Relaxed structures from a DFT study of interstitial Ni at the P core of the 30° Shockley partial in GaP (F-43m)

They can include metastable forms and reference structures, such as a clean host or a free molecule. Learned potentials proposed many of the starting structures, and made any amorphous part.

The defect in the dipole's cell (Ga288NiP288), relaxed in r2SCAN:
577
Lattice="20.6184 -18.908 0.9328 19.5518 18.908 -0.8187 0 0 15.4207" pbc="T T T"
P 12.016 9.052 -0.347
Ga 27.618 9.827 -0.271
P 16.528 5.892 -0.179
Ga 25.439 6.671 -0.195
P 18.739 9.034 -0.156
P 25.408 9.028 -0.197
Ga 14.262 9.829 -0.225
P 14.288 12.194 -0.198
Ga 16.583 3.532 -0.117
Ga 23.285 3.53 -0.093
P 23.221 5.888 -0.145
Ga 18.761 6.673 -0.145
Ga 20.968 9.817 -0.149
P 20.974 12.179 -0.113
Ga 16.53 12.973 -0.124
Ga 23.196 12.965 -0.138
P 23.232 15.328 -0.065
Ga 14.559 0.372 0.041
P 16.594 15.333 -0.04
Ga 18.835 16.134 -0.013
P 12.335 -0.415 0.089
Ga 25.827 -2.744 0.227
Ga 12.49 -2.817 0.264
P 30.427 -3.446 0.387
Ga 10.303 -6.061 0.468
Ga 30.409 -5.832 0.478
P 10.304 -3.722 0.472
P 8.059 -6.737 0.581
Ni 10.135 -1.458 0.56
Ga 5.893 -2.777 0.702
Ga 32.695 -2.7 0.827
P 5.992 -0.405 0.856
Ga 3.815 0.413 0.934
P 39.642 -0.406 1.065
Ga 37.439 0.397 1.121
P 32.869 -0.355 1.23
P 4.065 2.772 1.159
Ga 6.325 3.557 1.225
P 6.384 5.918 1.318
Ga 33.165 3.601 1.442
P 33.201 5.95 1.478
Ga 8.639 6.67 1.492
P 10.965 2.718 1.613
P 30.953 2.886 1.609
Ga 28.758 6.727 1.612
P 28.742 9.074 1.635
Ga 10.894 9.865 1.555
Ga 13.203 3.531 1.724
P 13.159 5.894 1.654
P 26.558 5.901 1.724
Ga 15.398 6.679 1.735
P 15.385 9.041 1.715
Ga 24.295 9.804 1.741
P 17.716 2.747 1.833
P 24.404 2.747 1.837
Ga 19.943 3.529 1.845
Ga 26.614 3.538 1.776
P 19.88 5.887 1.79
Ga 22.105 6.668 1.783
P 22.075 9.026 1.775
Ga 17.622 9.822 1.769
P 17.638 12.184 1.805
P 24.286 12.16 1.775
Ga 19.869 12.971 1.824
P 28.887 -0.39 1.881
Ga 24.534 0.389 1.933
P 19.922 15.333 1.906
Ga 22.149 16.135 1.889
P 15.627 -0.403 2.013
P 22.322 -0.402 1.967
Ga 17.845 0.392 1.973
P 18.012 -16.142 2.123
Ga 20.234 -15.343 2.092
P 20.232 -3.543 2.101
Ga 15.773 -2.759 2.126
Ga 22.457 -2.759 2.105
Ga 11.266 0.418 2.054
P 20.297 -12.982 2.165
Ga 15.864 -12.183 2.222
Ga 22.527 -12.194 2.176
P 15.868 -9.826 2.244
P 22.55 -9.832 2.201
Ga 18.089 -9.044 2.202
Ga 24.785 -9.048 2.244
P 18.067 -6.685 2.183
P 24.778 -6.686 2.217
Ga 20.291 -5.901 2.168
P 13.565 -3.556 2.214
P 26.973 -3.533 2.195
Ga 29.206 -2.707 2.237
Ga 30.94 0.627 2.241
Ga 13.612 -5.918 2.259
Ga 27.015 -5.894 2.286
P 9.171 -0.578 2.273
P 29.28 -9.858 2.387
Ga 11.418 -9.081 2.37
P 11.407 -6.727 2.406
P 31.534 -6.663 2.441
Ga 6.947 -5.977 2.531
Ga 9.137 -2.91 2.47
P 6.939 -3.63 2.596
Ga 33.787 -5.908 2.652
P 33.84 -3.547 2.736
Ga 36.105 -2.776 2.828
Ga 7.133 0.425 2.787
P 2.744 -0.402 2.861
Ga 0.542 0.404 2.915
P 36.339 -0.418 3.031
Ga 34.146 0.362 3.127
P 7.466 2.747 3.161
P 34.249 2.752 3.327
Ga 32.097 6.717 3.425
Ga 9.759 3.454 3.473
Ga 29.886 3.694 3.548
P 9.767 5.844 3.455
P 29.858 6.018 3.54
P 12.014 9.046 3.509
Ga 12.008 6.667 3.556
Ga 14.257 9.829 3.631
Ga 27.631 9.824 3.584
P 14.35 2.741 3.693
P 27.727 2.757 3.696
Ga 16.585 3.532 3.742
P 16.527 5.891 3.678
P 23.227 5.889 3.708
Ga 18.76 6.672 3.711
Ga 25.445 6.677 3.658
P 18.739 9.033 3.699
P 25.414 9.034 3.657
Ga 20.967 9.816 3.707
P 14.279 12.197 3.659
P 20.975 12.179 3.742
Ga 16.521 12.972 3.735
Ga 23.198 12.965 3.719
Ga 27.802 0.374 3.824
P 21.072 2.744 3.781
Ga 23.287 3.53 3.759
P 16.577 15.334 3.825
P 23.238 15.33 3.796
Ga 18.815 16.133 3.846
P 18.995 -0.4 3.895
P 25.605 -0.403 3.899
Ga 14.508 0.391 3.939
Ga 21.205 0.388 3.881
P 21.333 -16.136 4.014
Ga 23.57 -15.338 4.025
P 16.9 -3.549 4.048
Ga 19.113 -2.757 4.018
P 12.287 -0.413 4.041
Ga 16.903 -15.349 4.067
P 16.962 -12.984 4.133
P 23.64 -12.977 4.106
Ga 19.184 -12.195 4.1
P 19.2 -9.832 4.126
Ga 21.427 -9.047 4.125
P 21.411 -6.687 4.104
Ga 16.954 -5.907 4.112
Ga 23.643 -5.905 4.129
P 23.588 -3.547 4.055
Ga 12.447 -2.769 4.138
Ga 25.817 -2.753 4.089
Ga 25.881 -12.192 4.17
P 25.914 -9.825 4.186
Ga 14.759 -9.052 4.182
P 14.739 -6.697 4.17
P 28.171 -6.662 4.239
P 30.441 -3.442 4.237
P 12.547 -9.848 4.267
Ga 28.159 -9.04 4.288
Ga 10.277 -5.951 4.346
Ga 30.413 -5.829 4.331
P 8.064 -6.732 4.439
P 10.26 -3.586 4.386
Ga 5.908 -2.791 4.566
Ga 32.731 -2.731 4.669
P 6.091 -0.421 4.718
Ga 31.008 0.624 4.722
Ga 3.881 0.408 4.791
P 39.584 -0.405 4.934
Ga 37.382 0.399 5.002
P 4.072 2.77 5.014
P 33.059 -0.412 5.075
Ga 6.327 3.555 5.08
P 6.385 5.917 5.172
Ga 33.186 3.605 5.276
P 33.21 5.951 5.332
Ga 8.639 6.672 5.344
P 30.988 2.869 5.426
Ga 10.893 9.867 5.409
P 10.936 2.671 5.489
P 13.147 5.876 5.511
Ga 28.754 6.731 5.493
P 28.743 9.073 5.501
Ga 13.189 3.506 5.585
Ga 26.606 3.541 5.612
P 19.886 5.89 5.644
P 26.554 5.903 5.58
Ga 15.39 6.669 5.589
Ga 22.11 6.67 5.636
P 15.381 9.033 5.568
P 22.078 9.028 5.63
Ga 17.619 9.816 5.623
Ga 24.298 9.805 5.596
P 24.288 12.161 5.633
P 29.063 -0.34 5.726
P 17.731 2.749 5.685
P 24.398 2.747 5.693
Ga 19.953 3.532 5.699
P 17.636 12.178 5.657
Ga 19.866 12.968 5.677
Ga 22.138 16.136 5.739
P 15.698 -0.406 5.83
P 22.301 -0.405 5.834
Ga 17.894 0.394 5.809
Ga 24.504 0.388 5.812
P 19.915 15.33 5.755
P 17.996 -16.14 5.982
Ga 20.222 -15.34 5.95
P 20.291 -12.979 6.022
Ga 22.521 -12.187 6.032
P 18.068 -6.686 6.043
Ga 20.29 -5.902 6.026
P 13.587 -3.572 6.039
P 20.231 -3.544 5.96
P 26.995 -3.515 6.047
Ga 15.789 -2.764 5.969
Ga 22.454 -2.76 5.963
Ga 11.176 0.359 6.016
Ga 15.869 -12.181 6.076
P 15.871 -9.825 6.102
P 22.549 -9.826 6.057
Ga 18.091 -9.044 6.059
Ga 24.786 -9.04 6.102
P 24.784 -6.677 6.072
Ga 13.624 -5.931 6.103
Ga 27.024 -5.88 6.139
Ga 29.234 -2.675 6.085
P 29.279 -9.857 6.241
Ga 11.426 -9.103 6.205
P 11.425 -6.762 6.212
P 31.53 -6.661 6.297
Ga 6.95 -5.975 6.388
Ga 9.16 -2.9 6.389
Ga 33.781 -5.906 6.516
P 6.949 -3.627 6.469
P 33.826 -3.543 6.614
Ga 36.087 -2.764 6.695
P 2.731 -0.401 6.683
Ga 0.537 0.408 6.742
Ga 7.07 0.412 6.718
P 36.268 -0.401 6.926
Ga 34.058 0.421 7.049
P 7.454 2.743 7.019
P 9.152 -0.6 7.056
P 34.235 2.786 7.195
Ga 9.753 3.469 7.332
P 9.763 5.853 7.308
Ga 32.094 6.71 7.281
Ga 29.893 3.588 7.384
P 29.874 5.945 7.388
Ga 12.007 6.671 7.409
P 12.014 9.049 7.362
Ga 27.622 9.826 7.439
P 14.374 2.744 7.542
P 27.708 2.772 7.542
P 16.534 5.898 7.531
Ga 25.441 6.671 7.515
P 25.412 9.028 7.513
Ga 14.259 9.826 7.485
P 14.285 12.191 7.512
Ga 27.877 0.42 7.618
P 21.073 2.744 7.639
Ga 16.6 3.542 7.592
Ga 23.289 3.531 7.617
P 23.223 5.889 7.565
Ga 18.766 6.677 7.564
P 18.74 9.035 7.554
Ga 20.967 9.816 7.562
P 20.969 12.176 7.597
Ga 16.526 12.971 7.586
Ga 23.189 12.96 7.573
P 23.211 15.32 7.647
P 25.663 -0.391 7.727
Ga 14.633 0.399 7.747
Ga 21.193 0.387 7.75
P 16.587 15.332 7.672
Ga 18.825 16.134 7.7
P 12.477 -0.445 7.816
P 18.985 -0.399 7.765
P 21.331 -16.134 7.864
Ga 16.901 -15.344 7.93
Ga 23.568 -15.334 7.876
P 16.896 -3.547 7.907
P 23.596 -3.54 7.909
Ga 19.11 -2.756 7.876
Ga 25.827 -2.744 7.937
P 16.961 -12.98 7.992
P 23.639 -12.974 7.957
Ga 19.183 -12.193 7.959
Ga 25.882 -12.196 8.025
P 19.202 -9.831 7.983
P 25.913 -9.829 8.042
Ga 14.753 -9.056 8.04
Ga 21.429 -9.044 7.982
P 14.733 -6.697 8.03
P 21.415 -6.684 7.96
Ga 16.95 -5.907 7.97
Ga 23.647 -5.899 7.984
Ga 12.497 -2.811 7.976
P 12.537 -9.847 8.127
Ga 28.156 -9.039 8.142
P 28.167 -6.663 8.095
P 30.426 -3.445 8.097
Ga 10.319 -6.069 8.166
Ga 30.408 -5.83 8.188
P 10.353 -3.754 8.171
P 8.071 -6.74 8.289
Ga 5.864 -2.789 8.413
Ga 32.695 -2.699 8.537
P 5.902 -0.412 8.564
Ga 3.753 0.429 8.655
P 39.625 -0.406 8.783
Ga 37.427 0.398 8.836
P 32.871 -0.354 8.941
P 4.055 2.778 8.871
Ga 6.327 3.547 8.938
P 6.382 5.911 9.03
Ga 33.165 3.6 9.156
P 33.202 5.948 9.194
Ga 8.635 6.677 9.198
P 9.219 -0.603 9.328
P 10.987 2.707 9.315
P 30.953 2.885 9.321
Ga 28.759 6.725 9.322
P 28.745 9.07 9.345
Ga 10.894 9.867 9.264
Ga 13.217 3.537 9.429
P 13.163 5.898 9.361
P 26.559 5.9 9.435
Ga 15.403 6.682 9.444
P 15.387 9.044 9.425
Ga 24.302 9.812 9.449
P 24.405 2.748 9.549
P 17.729 2.751 9.542
Ga 26.614 3.538 9.487
P 19.887 5.892 9.5
Ga 22.11 6.673 9.493
P 22.081 9.032 9.485
Ga 17.623 9.823 9.479
P 17.637 12.184 9.515
P 24.297 12.17 9.481
Ga 19.867 12.971 9.535
P 28.887 -0.389 9.592
Ga 24.536 0.389 9.646
Ga 19.952 3.534 9.555
P 19.916 15.332 9.617
Ga 22.14 16.133 9.601
P 15.679 -0.4 9.714
P 22.324 -0.401 9.683
Ga 11.315 0.382 9.656
Ga 17.881 0.396 9.685
P 18.006 -16.141 9.835
Ga 20.227 -15.34 9.805
P 20.235 -3.542 9.815
Ga 15.79 -2.759 9.832
Ga 22.459 -2.758 9.817
P 20.293 -12.979 9.878
Ga 15.864 -12.184 9.935
Ga 22.523 -12.191 9.889
P 22.548 -9.829 9.913
Ga 18.089 -9.045 9.914
P 18.069 -6.686 9.897
P 24.777 -6.684 9.929
Ga 20.292 -5.901 9.881
P 13.588 -3.569 9.913
P 26.972 -3.532 9.906
Ga 29.205 -2.707 9.948
P 15.869 -9.827 9.958
Ga 24.783 -9.045 9.957
Ga 13.621 -5.929 9.966
Ga 27.014 -5.892 9.997
Ga 9.196 -2.896 10.014
Ga 30.941 0.627 9.953
P 29.277 -9.853 10.095
Ga 11.425 -9.096 10.078
P 11.42 -6.752 10.099
P 31.533 -6.662 10.15
Ga 6.96 -5.958 10.229
P 6.978 -3.605 10.285
Ga 33.786 -5.908 10.362
P 33.838 -3.546 10.447
Ga 7.214 0.39 10.365
Ga 36.103 -2.776 10.542
P 2.718 -0.405 10.579
Ga 0.524 0.407 10.634
P 36.336 -0.418 10.748
Ga 34.144 0.361 10.842
P 7.503 2.715 10.849
P 34.248 2.752 11.041
Ga 32.097 6.72 11.141
Ga 9.78 3.477 11.16
P 9.772 5.859 11.153
P 12.017 9.053 11.217
Ga 29.886 3.695 11.26
P 29.858 6.019 11.252
Ga 12.015 6.676 11.262
Ga 14.26 9.834 11.341
Ga 27.632 9.83 11.29
P 14.362 2.753 11.398
P 27.727 2.758 11.408
Ga 16.596 3.538 11.449
P 16.533 5.897 11.387
P 23.228 5.891 11.419
Ga 18.765 6.677 11.42
Ga 25.446 6.68 11.368
P 18.743 9.037 11.408
P 25.416 9.038 11.366
Ga 20.971 9.821 11.416
P 14.28 12.2 11.37
Ga 16.523 12.974 11.446
Ga 23.206 12.971 11.424
Ga 27.802 0.375 11.536
P 21.073 2.746 11.494
Ga 23.288 3.531 11.471
P 20.982 12.183 11.45
P 16.578 15.335 11.537
P 23.255 15.335 11.495
P 12.311 -0.417 11.65
P 18.998 -0.399 11.619
P 25.605 -0.403 11.613
Ga 14.524 0.402 11.602
Ga 21.207 0.389 11.6
Ga 18.817 16.133 11.56
P 21.329 -16.134 11.725
Ga 23.568 -15.335 11.738
Ga 19.115 -2.756 11.732
Ga 16.902 -15.348 11.78
P 16.962 -12.983 11.847
P 23.639 -12.975 11.818
Ga 19.183 -12.194 11.814
P 19.199 -9.831 11.84
Ga 21.426 -9.046 11.838
P 21.411 -6.686 11.818
Ga 16.954 -5.906 11.825
Ga 23.642 -5.904 11.842
P 16.902 -3.548 11.762
P 23.587 -3.546 11.768
Ga 12.455 -2.774 11.819
Ga 25.817 -2.753 11.801
Ga 25.882 -12.194 11.881
P 25.915 -9.827 11.896
Ga 14.759 -9.051 11.897
P 14.738 -6.695 11.886
P 28.171 -6.662 11.95
P 30.44 -3.442 11.948
P 12.546 -9.844 11.985
Ga 28.159 -9.039 11.999
Ga 10.278 -5.942 12.006
Ga 30.413 -5.829 12.041
P 10.261 -3.572 11.992
P 8.066 -6.724 12.14
Ga 5.927 -2.776 12.254
Ga 32.731 -2.732 12.381
P 6.156 -0.408 12.358
Ga 31.008 0.624 12.434
Ga 3.922 0.404 12.464
P 39.585 -0.406 12.655
Ga 37.382 0.399 12.72
P 4.087 2.766 12.714
P 33.057 -0.412 12.788
Ga 6.348 3.535 12.774
P 6.394 5.904 12.873
Ga 33.185 3.607 12.99
P 33.209 5.954 13.047
P 30.988 2.87 13.137
Ga 8.644 6.671 13.051
Ga 10.895 9.867 13.12
P 10.962 2.747 13.167
P 13.161 5.9 13.219
Ga 28.754 6.736 13.203
P 28.74 9.081 13.21
Ga 13.21 3.538 13.289
Ga 26.606 3.544 13.323
P 26.555 5.906 13.29
Ga 15.401 6.682 13.299
Ga 22.109 6.67 13.346
P 15.388 9.044 13.278
P 22.078 9.029 13.34
Ga 17.625 9.823 13.333
Ga 24.299 9.808 13.305
P 24.292 12.165 13.34
P 29.064 -0.34 13.438
P 17.724 2.749 13.397
P 24.398 2.748 13.405
Ga 19.949 3.531 13.41
P 19.885 5.889 13.355
P 17.644 12.183 13.367
Ga 19.874 12.972 13.386
Ga 22.16 16.138 13.443
P 15.655 -0.403 13.536
Ga 11.191 0.433 13.528
Ga 17.865 0.394 13.522
Ga 24.503 0.389 13.525
P 19.931 15.334 13.464
P 22.3 -0.404 13.551
P 17.998 -16.14 13.694
Ga 20.223 -15.341 13.663
P 20.292 -12.979 13.734
Ga 22.523 -12.188 13.745
Ga 20.289 -5.901 13.739
P 13.571 -3.559 13.739
P 20.229 -3.543 13.675
Ga 15.779 -2.759 13.675
Ga 22.452 -2.759 13.676
Ga 15.869 -12.179 13.789
P 15.869 -9.823 13.816
P 22.55 -9.826 13.768
Ga 18.089 -9.042 13.772
Ga 24.787 -9.041 13.812
P 18.066 -6.684 13.756
P 24.785 -6.677 13.783
Ga 13.615 -5.921 13.813
P 26.995 -3.515 13.759
Ga 29.234 -2.676 13.796
P 29.281 -9.858 13.95
Ga 11.417 -9.076 13.914
P 11.404 -6.722 13.913
Ga 27.024 -5.881 13.851
P 31.531 -6.661 14.008
Ga 9.147 -2.89 13.964
Ga 6.953 -5.97 14.091
Ga 33.782 -5.905 14.227
P 6.952 -3.622 14.167
P 33.828 -3.543 14.325
P 9.209 -0.566 14.252
Ga 36.089 -2.764 14.407
P 2.78 -0.4 14.378
Ga 0.571 0.405 14.449
Ga 7.125 0.426 14.399
P 36.269 -0.401 14.64
P 7.466 2.754 14.729
Ga 34.058 0.421 14.761
P 34.237 2.785 14.905
Ga 9.759 3.471 15.033
P 9.768 5.856 15.018
Ga 32.089 6.723 14.991
Ga 29.893 3.591 15.094
P 29.873 5.95 15.098
Ga 12.012 6.675 15.121
Ga 27.878 0.421 15.329
P 14.352 2.732 15.254
P 27.708 2.774 15.252
P 25.664 -0.391 15.438
P 21.067 2.743 15.351
P 18.963 -0.399 15.476
Ga 21.178 0.386 15.461
P 21.343 -16.136 15.571
Ga 16.903 -15.344 15.641
Ga 23.581 -15.342 15.582
P 16.881 -3.542 15.618
P 23.596 -3.541 15.619
Ga 19.099 -2.756 15.587
P 16.962 -12.981 15.703
P 23.645 -12.98 15.665
Ga 19.184 -12.193 15.67
Ga 25.888 -12.202 15.727
P 19.203 -9.831 15.694
P 25.916 -9.833 15.748
Ga 21.43 -9.045 15.692
P 14.723 -6.688 15.741
P 21.416 -6.684 15.671
Ga 16.943 -5.902 15.68
Ga 23.648 -5.9 15.694
P 12.528 -9.828 15.836
Ga 14.748 -9.048 15.751
P 28.169 -6.666 15.806
Ga 28.159 -9.044 15.853
